Relaxed structures from a DFT study of interstitial H in amorphous In-Ga-Zn oxide (In:Ga:Zn = 2:1:3)

They can include metastable forms and reference structures, such as a clean host or a free molecule. Learned potentials proposed many of the starting structures, and made any amorphous part.

A periodic cell (Ga12HIn24O90Zn36, charge -1), relaxed in r2SCAN:
163
Lattice="12.7144 0 0 0 12.7144 0 0 0 12.7144" pbc="T T T"
H 1.544 7.583 0.021
O 1.744 3.242 0.069
Zn 10.19 11.028 0.16
O 12.138 11.241 0.313
O 9.116 0.027 0.589
Zn 7.774 9.204 0.62
Zn 12.708 9.259 0.635
O 11.829 1.496 0.662
O 5.85 0.292 0.975
Zn 9.904 1.87 0.989
Zn 5.22 11.212 0.953
In 3.465 4.103 1.102
Zn 4.728 7.439 1.065
Zn 10.091 7.46 1.131
O 1.783 9.759 1.13
Ga 0.126 12.69 1.238
O 1.876 0.579 1.293
Zn 0.229 2.977 1.33
O 9.647 9.446 1.294
O 11.676 4.534 1.414
O 6.625 7.812 1.369
In 7.139 5.773 1.452
Ga 0.318 5.928 1.495
O 12.045 7.589 1.544
O 2.155 5.59 1.735
O 7.064 10.646 1.738
O 5.05 5.504 1.753
O 9.033 6.026 2.145
In 7.574 12.698 2.135
O 4.321 10.513 2.57
O 9.712 2.343 2.894
In 2.58 9.314 2.944
Zn 2.457 1.505 2.997
O 6.898 1.778 3.02
O 3.604 3.264 2.993
O 4.354 7.907 2.99
O 12.212 12.481 2.958
O 0.941 2.829 3.114
In 10.43 4.51 3.125
In 6.1 9.239 3.1
In 9.356 10.067 3.443
Zn 10.632 0.751 3.517
O 0.197 5.731 3.488
Ga 4.814 6.16 3.516
Zn 12.123 7.761 3.595
O 9.068 12.16 3.588
O 7.969 8.58 3.72
In 1.997 4.665 3.773
Zn 5.114 2.276 3.858
O 3.904 0.792 4.046
Ga 8.049 2.634 4.114
O 1.273 8.22 4.072
O 6.493 5.985 4.191
O 10.587 6.414 4.272
O 11.033 9.24 4.327
O 8.654 4.371 4.435
In 8.506 6.684 4.378
O 2.123 10.839 4.463
In 4.179 11.561 4.471
O 6.164 10.729 4.577
O 3.609 5.61 4.729
Zn 0.042 2.607 4.821
In 0.349 11.989 4.784
O 11.215 3.663 4.984
O 1.203 1.147 5.324
O 6.184 2.997 5.346
O 11.186 0.351 5.41
In 12.063 5.623 5.579
O 8.631 1.848 5.71
O 1.083 4.331 5.762
O 8.903 10.413 5.822
Zn 6.314 4.843 5.915
In 1.487 9.113 5.929
In 9.161 12.501 5.943
Zn 3.854 6.876 6.156
Ga 7.04 10.567 6.172
O 8.844 7.442 6.346
O 3.532 8.719 6.308
In 10.411 8.845 6.302
O 12.671 10.615 6.276
In 9.522 3.81 6.402
O 12.552 7.477 6.493
O 4.303 11.208 6.511
Zn 6.683 1.692 6.7
O 7.159 12.339 6.85
Ga 1.837 1.576 6.97
O 5.505 6.277 7.061
Zn 11.488 1.07 7.158
O 7.852 4.847 7.23
O 3.023 2.939 7.294
Ga 2.035 4.458 7.328
O 6.433 9.261 7.319
O 10.974 5.099 7.384
O 2.758 6.115 7.645
Ga 4.604 9.606 7.628
In 7.287 7.287 7.744
Ga 4.048 12.405 7.832
O 10.399 2.615 7.944
O 2.287 0.098 7.989
O 0.276 1.879 7.992
O 9.955 12.669 7.962
O 5.103 1.176 8.076
O 1.227 9.171 8.134
Ga 12.553 10.386 8.089
O 10.898 9.54 8.239
In 0.608 6.949 8.389
O 7.611 1.985 8.557
Zn 11.915 3.642 8.644
Zn 6.596 0.058 8.796
Zn 7.23 3.944 8.835
O 0.839 4.74 8.751
Zn 10.005 5.906 8.81
Ga 9.319 1.486 8.886
Zn 4.055 2.589 9.026
In 4.405 6.173 9.028
O 4.802 11.161 8.98
O 4.226 8.49 9.146
O 8.925 7.525 9.225
Zn 1.073 0.718 9.434
O 5.328 4.094 9.364
O 12.426 11.666 9.368
Zn 10.452 11.748 9.627
O 11.617 6.833 9.687
O 6.264 6.913 9.707
Zn 2.436 9.097 9.664
O 8.711 4.749 10.022
O 2.406 2.387 10.109
O 1.728 7.333 10.098
In 10.532 8.614 10.159
O 7.501 12.083 10.263
O 10.06 0.923 10.512
O 11.993 3.435 10.675
Zn 7.786 10.348 10.68
Zn 4.103 11.489 10.727
In 1.395 4.151 10.807
Zn 5.423 8.593 10.822
O 3.382 5.233 10.924
In 7.962 6.632 10.935
O 9.767 10.477 10.943
O 2.288 10.557 10.909
Zn 0.405 11.087 11.203
O 0.655 0.479 11.292
Zn 5.193 4.413 11.299
Zn 0.158 7.33 11.303
O 4.205 0.567 11.381
Zn 11.718 1.62 11.37
O 12.215 9.129 11.398
O 7.111 1.968 11.549
O 7.368 8.731 11.473
Zn 8.377 0.514 11.556
Zn 8.031 3.628 11.554
Zn 2.582 6.741 11.816
In 10.925 4.821 12.01
O 9.837 6.724 12.03
O 4.91 10.31 12.026
In 2.423 1.366 12.067
O 4.109 7.857 12.103
O 6.863 5.195 12.165
O 0.208 5.598 12.158
Ga 5.555 1.431 12.322
Zn 3.082 9.595 12.479
O 4.671 3.034 12.562
O 9.554 3.411 12.645

A periodic cell (Ga12HIn24O90Zn36, charge -1), relaxed in HSE06:
163
Lattice="12.7144 0 0 0 12.7144 0 0 0 12.7144" pbc="T T T"
O 1.764 3.238 0.063
H 1.486 7.605 0.051
Zn 10.194 11.009 0.119
O 12.134 11.24 0.297
O 9.111 0.02 0.569
Zn 0.012 9.238 0.634
Zn 7.739 9.205 0.599
O 11.861 1.48 0.653
O 5.878 0.302 0.969
Zn 9.938 1.84 0.966
Zn 5.223 11.229 0.956
In 3.474 4.104 1.108
Zn 4.71 7.438 1.118
Zn 10.09 7.452 1.106
O 1.769 9.788 1.171
Ga 0.144 12.667 1.234
O 1.881 0.576 1.272
Zn 0.242 2.978 1.322
O 9.625 9.44 1.258
O 11.685 4.54 1.422
In 7.14 5.801 1.445
O 6.611 7.821 1.377
Ga 0.325 5.946 1.505
O 12.024 7.586 1.567
O 2.16 5.588 1.719
O 7.077 10.649 1.741
O 5.066 5.514 1.783
In 7.578 12.698 2.124
O 9.023 6.039 2.158
O 4.327 10.517 2.565
O 9.796 2.3 2.875
Zn 2.487 1.522 2.962
O 3.622 3.294 2.996
O 4.367 7.93 3.039
In 2.581 9.359 2.969
O 12.265 12.436 2.959
O 6.94 1.772 3.051
O 0.976 2.844 3.093
In 10.475 4.555 3.134
In 6.098 9.26 3.106
In 9.301 10.069 3.365
Zn 10.669 0.668 3.513
O 0.211 5.733 3.49
Ga 4.837 6.176 3.542
Zn 12.073 7.794 3.621
O 9.073 12.141 3.552
O 7.957 8.577 3.714
In 2.017 4.68 3.763
Zn 5.136 2.303 3.896
O 3.926 0.805 4.009
Ga 8.221 2.585 4.008
O 1.204 8.322 4.038
O 6.507 5.99 4.22
O 10.594 6.416 4.307
O 8.683 4.345 4.38
In 8.507 6.686 4.366
O 10.911 9.25 4.368
O 6.188 10.792 4.519
O 2.194 10.861 4.493
In 4.204 11.593 4.457
O 3.588 5.669 4.723
Zn 0.083 2.633 4.793
In 0.4 11.968 4.785
O 11.236 3.671 4.966
O 1.188 1.136 5.311
O 11.175 0.284 5.407
O 6.05 3.016 5.445
In 12.104 5.608 5.58
O 8.654 1.861 5.666
O 1.116 4.292 5.745
Zn 6.33 4.847 5.929
O 8.737 10.487 5.865
In 9.136 12.517 5.945
In 1.471 9.035 5.954
Zn 3.861 6.875 6.204
Ga 6.842 10.706 6.222
O 8.767 7.45 6.342
In 10.151 8.983 6.287
O 0.017 10.595 6.252
In 9.539 3.819 6.369
O 3.51 8.731 6.372
O 0.13 7.324 6.48
O 4.546 11.243 6.492
Zn 6.696 1.715 6.658
Ga 1.844 1.563 6.943
O 7.149 12.451 6.875
Zn 11.497 1.059 7.122
O 5.532 6.301 7.08
O 7.885 4.822 7.2
O 3.023 2.913 7.298
Ga 2.054 4.438 7.317
O 10.978 5.108 7.358
O 6.404 9.317 7.379
O 2.817 6.054 7.684
Ga 4.566 9.56 7.705
In 7.247 7.353 7.765
Ga 4.063 12.364 7.834
O 2.299 0.069 7.916
O 10.429 2.623 7.9
O 0.286 1.851 7.97
Ga 12.55 10.364 8.049
O 9.942 12.693 7.951
O 5.075 1.13 8.185
O 1.203 9.152 8.167
O 10.88 9.534 8.157
In 0.648 6.906 8.419
O 7.65 2.029 8.545
Zn 11.938 3.635 8.628
O 0.863 4.713 8.748
Zn 7.235 3.987 8.822
Zn 9.994 5.919 8.777
Zn 6.667 0.246 8.858
Ga 9.357 1.528 8.867
Zn 4.048 2.589 9.031
O 4.509 11.018 8.992
In 4.434 6.142 9.051
O 8.921 7.552 9.215
O 4.213 8.387 9.199
O 12.413 11.626 9.342
Zn 1.106 0.695 9.393
O 5.332 4.094 9.379
O 11.605 6.854 9.646
Zn 10.462 11.783 9.609
O 6.292 6.883 9.716
Zn 2.426 9.075 9.684
O 8.708 4.755 10.012
O 2.401 2.377 10.114
O 1.697 7.315 10.138
In 10.543 8.64 10.083
O 7.405 12.074 10.3
O 10.05 0.936 10.496
Zn 7.783 10.334 10.632
O 12.005 3.438 10.669
In 1.409 4.142 10.808
Zn 4.05 11.479 10.777
In 7.986 6.626 10.925
Zn 5.394 8.559 10.877
O 9.75 10.483 10.881
O 3.378 5.222 10.954
O 2.247 10.514 10.955
O 0.656 0.47 11.244
Zn 0.383 11.072 11.189
Zn 5.203 4.417 11.316
Zn 0.102 7.316 11.296
O 4.185 0.555 11.43
Zn 11.732 1.619 11.357
O 12.147 9.111 11.411
Zn 8.357 0.513 11.541
O 7.094 1.977 11.524
O 7.354 8.726 11.457
Zn 8.044 3.632 11.567
Zn 2.555 6.734 11.841
In 10.942 4.797 12.023
O 9.83 6.657 12.04
In 2.396 1.36 12.056
O 4.888 10.298 12.051
O 6.887 5.202 12.177
O 0.208 5.585 12.159
O 4.074 7.847 12.164
Ga 5.55 1.439 12.325
Zn 3.055 9.583 12.514
O 4.698 3.05 12.591
O 9.585 3.374 12.618

A periodic cell (Ga12HIn24O90Zn36, charge -1), relaxed in r2SCAN:
163
Lattice="12.7144 0 0 0 12.7144 0 0 0 12.7144" pbc="T T T"
O 1.737 3.217 0.075
Zn 10.039 11.062 0.112
O 11.946 11.336 0.192
O 9.033 0.039 0.578
Zn 7.727 9.164 0.603
O 11.864 1.424 0.693
O 2.785 8.034 0.666
Zn 12.472 9.383 0.732
Zn 5.192 11.135 0.916
O 5.807 0.226 0.952
Zn 9.947 1.815 0.985
Zn 4.614 7.516 0.964
In 3.452 4.078 1.105
Zn 10.076 7.435 1.12
O 9.614 9.429 1.25
O 1.887 0.557 1.264
Zn 0.234 2.909 1.344
O 6.492 7.84 1.338
Ga 0.182 12.538 1.252
O 11.694 4.514 1.388
O 1.351 10.272 1.363
In 7.058 5.809 1.557
Ga 0.326 5.916 1.562
O 12.035 7.588 1.566
O 4.937 5.565 1.688
O 7.046 10.617 1.721
O 2.119 5.501 1.815
O 9.03 6.043 2.136
In 7.509 12.682 2.139
O 4.229 10.46 2.495
In 2.49 9.199 2.782
O 9.796 2.313 2.889
Zn 2.473 1.46 2.972
O 6.919 1.796 3.022
O 3.613 3.22 2.989
O 12.231 12.379 2.962
O 0.939 2.762 3.126
In 6.032 9.213 3.1
In 10.53 4.549 3.156
O 4.342 7.929 3.196
In 9.232 10.074 3.396
Zn 10.672 0.67 3.492
O 0.132 5.611 3.514
Ga 4.753 6.155 3.482
Zn 12.021 7.792 3.623
O 9.046 12.167 3.555
O 7.917 8.53 3.672
In 1.993 4.585 3.801
Zn 5.114 2.247 3.885
O 3.906 0.741 4.033
Ga 8.2 2.599 4.011
O 6.514 5.864 3.961
O 1.178 8.194 3.993
O 10.603 6.438 4.332
In 8.504 6.654 4.348
O 10.904 9.278 4.339
O 8.701 4.357 4.399
In 4.13 11.492 4.431
O 2.146 10.729 4.511
O 6.172 10.798 4.474
O 3.605 5.562 4.744
Zn 0.028 2.552 4.823
In 0.377 11.902 4.783
O 11.235 3.65 5.016
O 1.188 1.085 5.311
O 11.178 0.286 5.407
O 6.062 2.987 5.411
In 12.121 5.611 5.625
O 8.637 1.866 5.673
O 1.111 4.254 5.794
O 8.71 10.466 5.821
Zn 6.302 4.815 5.874
In 1.487 9.005 5.896
In 9.125 12.51 5.93
Zn 3.843 6.848 6.149
Ga 6.786 10.702 6.206
O 8.802 7.445 6.312
In 10.187 9.002 6.288
O 12.673 10.508 6.253
In 9.536 3.817 6.398
O 3.505 8.685 6.418
O 0.185 7.317 6.531
O 4.577 11.196 6.497
Zn 6.688 1.699 6.654
Ga 1.863 1.557 6.928
O 7.142 12.437 6.886
O 5.539 6.282 6.974
Zn 11.507 1.061 7.128
O 7.852 4.83 7.19
O 3.052 2.903 7.31
Ga 2.064 4.424 7.354
O 10.991 5.101 7.395
O 6.414 9.287 7.379
O 2.829 6.062 7.715
In 7.299 7.291 7.727
Ga 4.577 9.5 7.73
Ga 4.054 12.321 7.838
O 2.289 0.049 7.908
O 10.448 2.624 7.935
O 9.932 12.692 7.945
O 0.301 1.875 7.963
Ga 12.565 10.329 8.065
O 5.071 1.094 8.188
O 1.251 9.149 8.223
O 10.875 9.532 8.194
O 7.643 2.024 8.548
In 0.777 6.952 8.495
Zn 11.962 3.648 8.656
Zn 7.252 3.991 8.839
O 0.892 4.738 8.799
Zn 10.062 5.913 8.832
Zn 6.675 0.242 8.866
Ga 9.358 1.528 8.881
In 4.503 6.094 9.014
O 4.417 10.948 9.012
Zn 4.063 2.552 9.053
O 8.966 7.517 9.231
O 4.233 8.337 9.265
O 12.401 11.643 9.31
Zn 1.106 0.705 9.386
O 5.344 4.062 9.401
O 6.378 6.788 9.615
Zn 10.448 11.759 9.585
O 11.688 6.865 9.669
Zn 2.479 9.176 9.74
O 8.742 4.726 10.024
O 2.425 2.381 10.12
In 10.537 8.625 10.127
O 1.756 7.438 10.346
O 7.287 12.052 10.362
O 10.039 0.913 10.509
Zn 7.752 10.311 10.608
O 12.044 3.476 10.714
Zn 4.074 11.4 10.824
In 1.457 4.169 10.854
In 7.995 6.593 10.942
Zn 5.368 8.478 10.944
O 9.705 10.484 10.863
O 3.405 5.233 11.002
O 2.162 10.624 10.98
O 0.627 0.507 11.221
Zn 0.274 11.14 11.178
Zn 0.07 7.341 11.341
O 4.191 0.489 11.397
Zn 11.705 1.638 11.41
Zn 5.24 4.403 11.356
O 7.327 8.705 11.444
Zn 8.335 0.511 11.529
O 7.079 1.974 11.528
O 12.141 9.117 11.474
Zn 8.064 3.614 11.598
Zn 2.82 6.854 11.855
H 4.764 7.203 11.878
In 2.401 1.338 12.048
In 10.984 4.816 12.041
O 9.891 6.694 12.011
O 4.666 10.054 12.117
O 6.919 5.174 12.23
O 0.34 5.705 12.244
Ga 5.536 1.394 12.312
O 4.656 2.994 12.561
O 9.645 3.317 12.57
Zn 2.667 9.861 12.684

A periodic cell (Ga12HIn24O90Zn36, charge -1), relaxed in HSE06:
163
Lattice="12.7144 0 0 0 12.7144 0 0 0 12.7144" pbc="T T T"
O 1.751 3.219 0.07
Zn 10.055 11.051 0.091
O 11.96 11.336 0.195
O 9.037 0.031 0.562
Zn 7.705 9.17 0.598
O 11.876 1.429 0.689
O 2.785 8.015 0.656
Zn 12.487 9.374 0.727
O 5.838 0.232 0.94
Zn 5.191 11.151 0.933
Zn 9.958 1.805 0.982
Zn 4.597 7.512 1.002
In 3.458 4.077 1.118
Zn 10.081 7.425 1.105
O 9.602 9.425 1.234
O 1.877 0.565 1.254
Zn 0.248 2.914 1.347
O 6.484 7.847 1.345
Ga 0.176 12.548 1.253
O 11.69 4.515 1.419
O 1.362 10.252 1.37
In 7.057 5.832 1.532
Ga 0.324 5.919 1.572
O 12.03 7.584 1.577
O 4.955 5.561 1.71
O 7.043 10.619 1.734
O 2.111 5.481 1.812
O 9.008 6.051 2.143
In 7.526 12.677 2.123
O 4.233 10.461 2.504
In 2.495 9.228 2.801
O 9.824 2.28 2.886
Zn 2.493 1.472 2.954
O 6.943 1.768 3.041
O 3.624 3.228 2.99
O 12.255 12.374 2.969
O 0.966 2.783 3.123
In 6.035 9.22 3.107
In 10.528 4.559 3.169
O 4.354 7.936 3.198
In 9.233 10.057 3.355
Zn 10.671 0.622 3.508
O 0.151 5.639 3.529
Ga 4.773 6.166 3.496
O 9.045 12.13 3.536
Zn 12.023 7.795 3.635
O 7.918 8.536 3.672
In 2.003 4.603 3.798
Zn 5.125 2.243 3.897
O 3.914 0.733 4.015
Ga 8.249 2.57 3.986
O 6.52 5.878 4
O 1.171 8.242 3.995
O 10.596 6.422 4.344
In 8.502 6.658 4.335
O 8.709 4.333 4.373
O 10.861 9.261 4.356
In 4.138 11.501 4.439
O 2.172 10.742 4.512
O 6.146 10.776 4.492
O 3.598 5.589 4.732
Zn 0.058 2.583 4.813
In 0.406 11.907 4.78
O 11.241 3.657 5.007
O 1.172 1.086 5.319
O 11.165 0.249 5.416
O 6.017 2.984 5.445
In 12.129 5.607 5.626
O 8.652 1.854 5.659
O 1.12 4.253 5.79
Zn 6.323 4.816 5.864
In 1.497 8.998 5.903
O 8.667 10.483 5.85
In 9.117 12.502 5.941
Zn 3.845 6.838 6.173
O 0.016 10.522 6.242
Ga 6.746 10.725 6.226
O 8.756 7.442 6.304
In 10.1 9.011 6.275
In 9.545 3.817 6.38
O 3.498 8.681 6.443
O 0.271 7.264 6.522
O 4.592 11.207 6.509
Zn 6.718 1.711 6.643
Ga 1.853 1.559 6.927
O 7.135 12.457 6.882
O 5.55 6.287 6.986
Zn 11.495 1.062 7.116
O 7.867 4.802 7.166
O 3.034 2.901 7.316
Ga 2.062 4.426 7.354
O 10.986 5.104 7.381
O 6.403 9.308 7.412
O 2.851 6.039 7.736
In 7.277 7.317 7.731
Ga 4.565 9.488 7.752
O 2.279 0.055 7.897
O 10.445 2.632 7.92
Ga 4.035 12.31 7.85
O 9.919 12.706 7.943
O 0.29 1.875 7.955
Ga 12.559 10.323 8.039
O 10.875 9.517 8.135
O 5.043 1.065 8.24
O 1.23 9.136 8.224
O 7.644 2.032 8.541
In 0.787 6.946 8.496
Zn 11.967 3.648 8.65
Zn 7.251 4.007 8.827
O 0.896 4.74 8.801
Zn 10.054 5.92 8.82
Zn 6.68 0.262 8.866
Ga 9.357 1.544 8.869
Zn 4.059 2.56 9.047
In 4.522 6.091 9.015
O 4.327 10.92 9.017
O 8.969 7.538 9.229
O 4.236 8.318 9.286
O 12.387 11.611 9.305
Zn 1.114 0.724 9.377
O 5.342 4.07 9.405
O 6.399 6.772 9.603
O 11.683 6.885 9.637
Zn 10.451 11.793 9.586
Zn 2.467 9.176 9.732
O 8.733 4.733 10.014
O 2.418 2.383 10.127
In 10.557 8.649 10.073
O 1.733 7.438 10.345
O 7.292 12.044 10.347
O 10.03 0.93 10.497
Zn 7.773 10.302 10.575
O 12.05 3.488 10.717
O 9.715 10.481 10.833
Zn 4.047 11.409 10.837
In 1.461 4.167 10.854
In 8.008 6.595 10.928
O 3.395 5.229 10.996
Zn 5.36 8.489 10.973
O 2.152 10.605 10.998
O 0.62 0.51 11.203
Zn 0.276 11.138 11.172
Zn 0.041 7.322 11.323
O 4.168 0.492 11.444
Zn 11.703 1.649 11.404
Zn 5.238 4.416 11.359
O 7.325 8.708 11.436
Zn 8.318 0.516 11.519
O 7.07 1.985 11.532
O 12.107 9.098 11.482
Zn 8.074 3.623 11.605
Zn 2.826 6.862 11.83
H 4.779 7.175 11.881
In 2.377 1.34 12.045
O 9.881 6.64 12.023
In 10.994 4.801 12.067
O 4.665 10.072 12.127
O 6.932 5.189 12.226
Ga 5.528 1.411 12.321
O 0.316 5.698 12.256
O 4.674 3.018 12.582
O 9.661 3.303 12.56
Zn 2.678 9.844 12.694

A periodic cell (Ga12HIn24O90Zn36, charge -1), relaxed in r2SCAN:
163
Lattice="12.7144 0 0 0 12.7144 0 0 0 12.7144" pbc="T T T"
O 9.443 3.5 0.026
Zn 10.163 11.038 0.126
O 12.125 11.278 0.301
O 9.096 0.033 0.599
Zn 12.607 9.307 0.623
O 11.814 1.525 0.676
Zn 7.748 9.045 0.669
O 5.84 0.271 0.95
Zn 9.885 1.882 0.943
Zn 5.213 11.174 0.92
O 2.068 6.435 0.981
Zn 4.833 7.263 1.027
O 1.741 9.519 1.046
Zn 10.085 7.483 1.084
Ga 0.128 0.02 1.223
O 1.915 0.523 1.261
Zn 0.269 3.026 1.335
O 9.635 9.467 1.265
O 11.675 4.542 1.384
Ga 0.284 5.986 1.434
O 6.686 7.554 1.41
In 7.309 5.466 1.455
H 2.795 5.968 1.456
O 12.005 7.632 1.548
O 7.047 10.581 1.698
In 5.355 3.587 1.823
O 4.379 5.563 1.928
In 7.527 12.681 2.133
O 9.146 6.087 2.163
O 4.259 10.53 2.509
Zn 2.567 1.4 2.896
O 9.669 2.315 2.872
In 2.554 9.251 2.89
O 12.222 12.482 2.948
O 6.778 1.767 3.096
O 1.081 2.726 3.074
O 3.81 3.081 3.109
In 10.432 4.494 3.062
O 4.384 7.997 3.088
In 6.1 9.229 3.1
O 0.613 5.587 3.258
In 9.299 10.117 3.381
Zn 10.628 0.731 3.508
Ga 4.828 6.263 3.602
Zn 12.039 7.884 3.566
O 9.029 12.191 3.56
O 7.987 8.584 3.676
In 2.25 4.434 3.766
Ga 8.081 2.629 4.045
O 1.165 8.25 4.009
O 3.784 0.69 4.222
O 10.779 6.408 4.2
O 6.497 6.066 4.299
In 8.574 6.693 4.3
Zn 5.025 2.077 4.371
O 8.675 4.386 4.395
O 10.948 9.326 4.357
O 2.111 10.765 4.455
O 6.194 10.802 4.486
In 4.139 11.443 4.466
Zn 0.092 2.576 4.744
O 3.647 5.592 4.807
In 0.338 11.927 4.774
O 11.283 3.669 4.876
O 11.154 0.285 5.401
O 1.123 1.086 5.365
O 6.167 3.024 5.514
In 12.226 5.59 5.49
O 8.647 1.878 5.662
O 1.17 4.236 5.711
O 8.753 10.474 5.825
Zn 6.348 4.896 5.941
In 1.455 9.014 5.926
In 9.137 12.523 5.962
Zn 3.837 6.875 6.225
Ga 6.855 10.684 6.196
In 9.575 3.835 6.341
O 8.856 7.426 6.286
O 3.506 8.729 6.34
In 10.217 9.004 6.298
O 12.701 10.566 6.291
O 0.157 7.308 6.474
O 4.542 11.197 6.497
Zn 6.775 1.727 6.777
O 7.165 12.414 6.906
Ga 1.849 1.533 6.961
Zn 11.551 1.03 7.127
O 5.51 6.282 7.093
O 7.911 4.853 7.234
O 3.053 2.895 7.268
Ga 2.065 4.42 7.318
O 11.024 5.107 7.288
O 6.407 9.271 7.314
O 2.781 6.068 7.704
In 7.284 7.322 7.706
Ga 4.575 9.544 7.698
Ga 4.104 12.361 7.826
O 10.448 2.611 7.861
O 2.336 0.056 7.957
O 0.307 1.845 8.015
O 9.974 12.683 7.968
O 5.129 1.137 8.146
Ga 12.57 10.358 8.105
O 1.208 9.114 8.201
O 10.862 9.585 8.2
In 0.709 6.911 8.445
O 7.686 1.999 8.599
Zn 11.923 3.644 8.603
O 0.85 4.707 8.737
Zn 10.025 5.928 8.707
Zn 6.669 0.177 8.884
Ga 9.412 1.528 8.888
Zn 7.283 3.975 8.851
Zn 4.085 2.582 9.019
In 4.473 6.085 9.046
O 4.631 11.032 8.988
O 8.914 7.523 9.171
O 4.175 8.386 9.174
O 5.399 4.031 9.404
O 12.439 11.644 9.378
Zn 1.206 0.762 9.467
O 11.598 6.895 9.571
Zn 10.483 11.757 9.623
O 6.29 6.946 9.668
Zn 2.428 9.065 9.724
O 8.794 4.743 10.027
O 2.442 2.392 10.09
In 10.461 8.651 10.103
O 1.662 7.352 10.314
O 7.338 12.082 10.399
O 10.096 0.941 10.524
O 11.93 3.458 10.641
Zn 4.024 11.47 10.738
In 1.369 4.142 10.796
O 3.389 5.173 10.754
Zn 5.39 8.53 10.831
Zn 7.7 10.347 10.762
In 7.948 6.614 10.905
O 9.699 10.514 10.909
O 2.252 10.527 10.952
Zn 12.669 7.345 11.249
Zn 0.42 11.151 11.215
O 0.722 0.513 11.308
O 4.169 0.548 11.331
Zn 11.804 1.638 11.371
Zn 5.051 4.312 11.379
O 12.107 9.145 11.408
Zn 8.416 0.506 11.542
O 7.135 1.949 11.521
Zn 7.976 3.648 11.535
O 7.348 8.692 11.503
Zn 2.629 6.585 11.83
In 10.864 4.81 11.975
O 9.817 6.737 11.994
O 4.909 10.277 11.99
In 2.495 1.526 12.138
O 6.777 5.195 12.06
O 0.106 5.691 12.126
O 4.075 7.813 12.14
Ga 5.579 1.326 12.205
Zn 3.106 9.552 12.478
O 4.646 2.885 12.684
O 1.591 3.302 12.698

A periodic cell (Ga12HIn24O90Zn36, charge -1), relaxed in HSE06:
163
Lattice="12.7144 0 0 0 12.7144 0 0 0 12.7144" pbc="T T T"
Zn 10.171 11.016 0.102
O 12.131 11.274 0.293
O 9.096 0.021 0.583
Zn 12.622 9.297 0.623
O 11.835 1.51 0.67
Zn 7.719 9.043 0.664
O 5.875 0.275 0.949
Zn 9.91 1.857 0.947
Zn 5.214 11.193 0.933
O 2.044 6.418 0.959
Zn 4.824 7.289 1.057
Zn 10.089 7.465 1.072
O 1.744 9.516 1.079
Ga 0.136 0.005 1.225
O 1.911 0.532 1.248
O 9.619 9.454 1.247
Zn 0.281 3.022 1.328
O 11.677 4.536 1.409
Ga 0.276 5.991 1.444
O 6.682 7.547 1.416
In 7.315 5.484 1.453
H 2.778 6.006 1.463
O 11.995 7.63 1.565
O 7.048 10.577 1.713
In 5.316 3.678 1.801
O 4.322 5.608 1.957
In 7.545 12.67 2.126
O 9.142 6.08 2.181
O 4.264 10.543 2.52
Zn 2.591 1.425 2.872
O 9.728 2.288 2.871
In 2.562 9.289 2.914
O 12.255 12.457 2.953
O 6.836 1.732 3.123
O 1.116 2.757 3.061
O 3.827 3.117 3.102
In 10.45 4.511 3.082
O 4.4 8.03 3.119
In 6.103 9.255 3.122
O 0.627 5.605 3.263
In 9.291 10.093 3.337
Zn 10.641 0.67 3.517
O 9.041 12.149 3.534
Ga 4.832 6.293 3.619
Zn 12.03 7.891 3.587
O 7.981 8.582 3.681
In 2.265 4.465 3.765
Ga 8.165 2.591 4.009
O 1.147 8.314 4.013
O 3.812 0.706 4.182
O 10.774 6.404 4.229
Zn 5.072 2.089 4.319
O 6.5 6.056 4.295
In 8.562 6.687 4.299
O 8.69 4.361 4.376
O 10.893 9.313 4.378
O 2.15 10.79 4.461
O 6.185 10.816 4.492
In 4.155 11.476 4.467
Zn 0.128 2.609 4.721
O 3.637 5.633 4.807
In 0.374 11.931 4.775
O 11.295 3.675 4.878
O 11.15 0.241 5.406
O 1.114 1.093 5.356
In 12.228 5.581 5.506
O 6.107 3.02 5.569
O 8.669 1.869 5.65
O 1.183 4.238 5.704
Zn 6.361 4.887 5.941
In 1.464 8.998 5.94
O 8.687 10.499 5.857
In 9.131 12.515 5.974
Ga 6.783 10.734 6.227
In 9.581 3.83 6.33
Zn 3.842 6.875 6.259
O 8.799 7.424 6.284
In 10.101 9.024 6.283
O 0.055 10.576 6.281
O 3.499 8.736 6.377
O 0.274 7.237 6.471
O 4.601 11.219 6.497
Zn 6.793 1.733 6.765
Ga 1.846 1.542 6.943
O 7.166 12.451 6.918
Zn 11.544 1.031 7.11
O 5.53 6.292 7.102
O 7.93 4.828 7.21
O 3.039 2.896 7.267
Ga 2.067 4.425 7.312
O 11.016 5.107 7.282
O 6.393 9.3 7.355
O 2.81 6.043 7.73
In 7.259 7.357 7.724
Ga 4.56 9.527 7.732
O 10.454 2.614 7.847
Ga 4.096 12.353 7.831
O 2.334 0.063 7.922
O 0.305 1.844 7.995
O 9.968 12.695 7.964
O 10.857 9.567 8.134
Ga 12.561 10.343 8.075
O 5.11 1.113 8.195
O 1.185 9.094 8.209
In 0.719 6.9 8.457
O 7.699 2.014 8.593
Zn 11.929 3.643 8.597
O 0.858 4.705 8.736
Zn 10.004 5.926 8.701
Zn 7.284 3.989 8.835
Zn 6.689 0.234 8.905
Ga 9.42 1.542 8.877
Zn 4.085 2.591 9
O 4.505 10.995 8.99
In 4.49 6.075 9.052
O 8.91 7.544 9.173
O 4.17 8.355 9.199
Zn 1.224 0.783 9.44
O 5.398 4.04 9.398
O 12.419 11.6 9.369
O 11.588 6.909 9.54
Zn 10.482 11.785 9.62
O 6.301 6.934 9.671
Zn 2.415 9.052 9.727
O 8.775 4.749 10.011
In 10.482 8.673 10.042
O 2.446 2.388 10.085
O 1.634 7.344 10.325
O 7.334 12.068 10.39
O 10.086 0.948 10.514
O 11.936 3.46 10.636
O 3.388 5.169 10.749
Zn 7.723 10.332 10.728
In 1.376 4.131 10.784
Zn 4.008 11.465 10.766
In 7.959 6.61 10.9
Zn 5.38 8.517 10.857
O 9.706 10.504 10.874
O 2.236 10.503 10.973
Zn 12.629 7.313 11.236
Zn 0.416 11.15 11.2
O 0.717 0.509 11.268
O 4.156 0.539 11.386
Zn 11.803 1.639 11.365
Zn 5.063 4.316 11.369
O 12.062 9.111 11.428
Zn 8.394 0.509 11.536
O 7.112 1.953 11.504
Zn 7.984 3.647 11.543
O 7.339 8.69 11.495
Zn 2.631 6.582 11.821
In 10.875 4.782 12
O 9.796 6.665 12.018
O 4.894 10.278 12.015
In 2.467 1.509 12.12
O 6.797 5.2 12.063
O 0.085 5.675 12.137
Ga 5.569 1.345 12.23
O 4.065 7.812 12.163
Zn 3.094 9.547 12.494
O 4.655 2.91 12.689
O 1.584 3.283 12.668
O 9.47 3.453 12.712
